Relaxed surfaces of Ba2La2O5 (Pbam)

Miller indices refer to the conventional cell with roughly a = 6.3 Å, b = 13.1 Å, c = 4.4 Å. A slab's termination, or an adsorbate's site, needn't be the most stable one. Unless it was free, the lattice is the bulk crystal's, which may come from another functional.

A (100) slab (16 Ba, 16 La and 40 O atoms), relaxed in r2SCAN with the first 30 atoms held:
72
Lattice="8.9254 0 0 0 13.1418 0 0 0 28.2298" pbc="T T F"
O 0 11.899 12.092
O 4.463 11.899 12.092
Ba 0 7.853 12.518
Ba 4.463 7.853 12.518
La 2.231 11.262 12.547
La 6.694 11.262 12.547
Ba 0 1.282 12.605
Ba 4.463 1.282 12.605
La 2.231 4.691 12.575
La 6.694 4.691 12.575
O 0 5.328 13.031
O 4.463 5.328 13.031
O 2.231 9.109 13.365
O 6.694 9.109 13.365
O 2.231 0 14.115
O 6.694 0 14.115
O 2.231 4.032 14.865
O 6.694 4.032 14.865
O 0 7.813 15.199
O 4.463 7.813 15.199
Ba 0 11.86 15.625
Ba 4.463 11.86 15.625
La 2.231 1.88 15.683
La 6.694 1.88 15.683
Ba 0 5.289 15.712
Ba 4.463 5.289 15.712
La 2.231 8.451 15.654
La 6.694 8.451 15.654
O 0 1.242 16.138
O 4.463 1.242 16.138
O 2.231 12.95 8.62
O 2.231 4.151 8.87
O 4.471 7.887 8.917
O 8.917 7.887 8.917
O 6.694 4.256 9.239
Ba 0.086 5.349 9.422
Ba 4.377 5.349 9.422
La 2.231 8.325 9.408
Ba 0.182 11.83 9.434
Ba 4.28 11.83 9.434
La 2.231 1.905 9.462
La 6.694 8.376 9.49
La 6.694 2.102 9.62
O 4.572 1.251 9.955
O 8.816 1.251 9.955
O 6.694 10.534 10.185
O 2.231 10.356 10.323
O 2.231 6.683 10.993
O 6.694 6.822 11.144
O 2.231 2.548 11.808
O 6.694 2.518 11.866
O 2.231 10.624 16.364
O 6.694 10.594 16.421
O 2.231 6.32 17.085
O 6.694 6.459 17.237
O 6.694 2.786 17.907
O 2.231 2.608 18.045
O 0.109 11.891 18.275
O 4.353 11.891 18.275
La 2.231 11.04 18.61
La 2.231 4.765 18.74
Ba 4.645 1.312 18.796
Ba 8.743 1.312 18.796
La 6.694 4.817 18.822
Ba 4.549 7.793 18.808
Ba 8.84 7.793 18.808
La 6.694 11.237 18.768
O 2.231 8.885 18.99
O 0.008 5.255 19.313
O 4.455 5.255 19.313
O 6.694 8.991 19.36
O 6.694 0.191 19.61

A (100) slab (8 Ba, 8 La and 20 O atoms), relaxed in r2SCAN with the first 16 atoms held:
36
Lattice="4.4627 0 0 0 13.1418 0 0 0 27.4795" pbc="T T F"
O 2.231 2.539 11.758
O 0 11.899 12.092
Ba 0 7.853 12.518
La 2.231 11.262 12.547
Ba 0 1.282 12.605
La 2.231 4.691 12.575
O 0 5.328 13.031
O 2.231 9.109 13.365
O 2.231 0 14.115
O 2.231 4.032 14.865
O 0 7.813 15.199
Ba 0 11.86 15.625
La 2.231 1.88 15.683
Ba 0 5.289 15.712
La 2.231 8.451 15.654
O 0 1.242 16.138
O 2.231 12.926 8.665
O 2.231 4.153 8.922
O 0 7.744 9.015
Ba 0 5.197 9.341
Ba 0 11.904 9.344
La 2.231 1.876 9.447
La 2.231 8.252 9.486
O 0 1.315 10.103
O 2.231 10.219 10.462
O 2.231 6.696 11.218
O 2.231 10.614 16.552
O 2.231 6.389 17.294
O 2.231 2.512 18.119
O 0 11.963 18.511
Ba 0 1.376 18.724
Ba 0 7.71 18.746
La 2.231 11.063 18.75
La 2.231 4.729 18.805
O 2.231 8.952 19.212
O 0 5.177 19.294

A (010) slab (4 Ba, 4 La and 10 O atoms), relaxed in r2SCAN with the first 8 atoms held:
18
Lattice="4.4627 0 0 0 6.2149 0 0 0 30.4355" pbc="T T F"
Ba 0 1.51 13.215
O 0 4.192 13.175
La 2.231 4.647 13.812
O 2.231 2.357 14.471
O 2.231 5.465 15.965
La 2.231 1.54 16.623
Ba 0 4.618 17.221
O 0 1.084 17.261
O 2.231 5.135 9.445
La 2.231 1.009 10.063
O 0 1.817 10.468
Ba 0 4.41 10.486
O 2.231 0.22 12.139
O 2.231 3.327 18.296
Ba 0 1.302 19.95
O 0 4.924 19.968
La 2.231 4.116 20.373
O 2.231 2.028 20.991

A (130) slab (12 Ba, 12 La and 30 O atoms), relaxed in r2SCAN:
54
Lattice="4.4627 0 0 0 22.8108 0 0 0 26.2859" pbc="T T F"
O 0 12.217 8.146
Ba 0 0.3 8.153
La 2.231 11.509 8.442
La 2.231 7.155 8.943
O 2.231 0.409 9.172
O 0 2.46 9.204
O 2.231 19.666 9.175
Ba 0 18.505 9.356
O 2.231 9.448 9.483
O 0 7.338 9.621
Ba 0 14.392 9.731
O 2.231 15.883 9.84
La 2.231 2.755 9.985
O 2.231 5.217 9.975
O 2.231 12.617 10.327
La 2.231 21.337 10.701
O 0 20.802 10.968
Ba 0 9.621 11.055
Ba 0 5.483 11.563
O 0 17.566 11.763
La 2.231 16.749 11.981
O 2.231 2.158 12.156
La 2.231 12.487 12.621
O 0 7.797 12.831
Ba 0 0.691 12.918
O 2.231 10.16 13.143
O 2.231 14.779 13.119
O 2.231 21.565 13.143
O 2.231 5.541 13.167
Ba 0 19.629 13.367
O 0 12.522 13.455
La 2.231 7.833 13.665
O 2.231 18.161 14.13
La 2.231 3.57 14.305
O 0 2.754 14.522
Ba 0 14.836 14.722
Ba 0 10.698 15.231
O 0 22.328 15.318
La 2.231 21.793 15.585
O 2.231 7.702 15.959
O 2.231 15.103 16.311
La 2.231 17.564 16.3
O 2.231 4.436 16.446
Ba 0 5.928 16.555
O 0 12.981 16.665
O 2.231 10.872 16.803
Ba 0 1.815 16.93
O 2.231 0.653 17.111
O 0 17.859 17.082
O 2.231 19.91 17.114
La 2.231 13.164 17.342
La 2.231 8.81 17.844
O 0 8.102 18.14
Ba 0 20.02 18.133

A (001) slab (12 Ba, 12 La and 30 O atoms), relaxed in r2SCAN with the first 18 atoms held:
54
Lattice="6.2149 0 0 0 13.1418 0 0 0 26.9568" pbc="T T F"
O 0 0 12.363
La 4.647 1.88 12.363
O 2.357 2.539 12.363
O 5.465 4.032 12.363
La 1.54 4.691 12.363
O 3.107 6.571 12.363
La 4.675 8.451 12.363
O 0.75 9.109 12.363
O 3.858 10.603 12.363
La 1.568 11.262 12.363
O 4.192 1.242 14.594
Ba 1.51 1.282 14.594
O 1.084 5.328 14.594
Ba 4.618 5.289 14.594
O 5.131 7.813 14.594
Ba 1.597 7.853 14.594
O 2.023 11.899 14.594
Ba 4.705 11.86 14.594
La 4.74 1.845 7.955
La 1.632 4.726 7.955
La 4.583 8.416 7.955
La 1.475 11.297 7.955
O 0 0 8.103
O 2.612 2.764 8.105
O 5.719 3.807 8.105
O 3.107 6.571 8.103
O 0.496 9.335 8.105
O 3.603 10.378 8.105
O 4.247 1.249 10.108
Ba 1.524 1.333 10.103
Ba 4.631 5.238 10.103
O 1.139 5.322 10.108
O 5.076 7.82 10.108
Ba 1.584 7.904 10.103
Ba 4.691 11.809 10.103
O 1.968 11.893 10.108
La 4.66 1.894 16.843
O 2.324 2.476 16.84
O 5.432 4.095 16.84
La 1.553 4.677 16.843
La 4.662 8.464 16.843
O 0.783 9.047 16.84
O 3.89 10.666 16.84
La 1.555 11.248 16.843
O 0 0 16.892
O 3.107 6.571 16.892
Ba 1.605 1.224 18.955
O 4.142 1.197 18.957
Ba 4.713 5.347 18.955
O 1.035 5.374 18.957
Ba 1.502 7.795 18.955
O 5.18 7.768 18.957
O 2.073 11.945 18.957
Ba 4.61 11.918 18.955
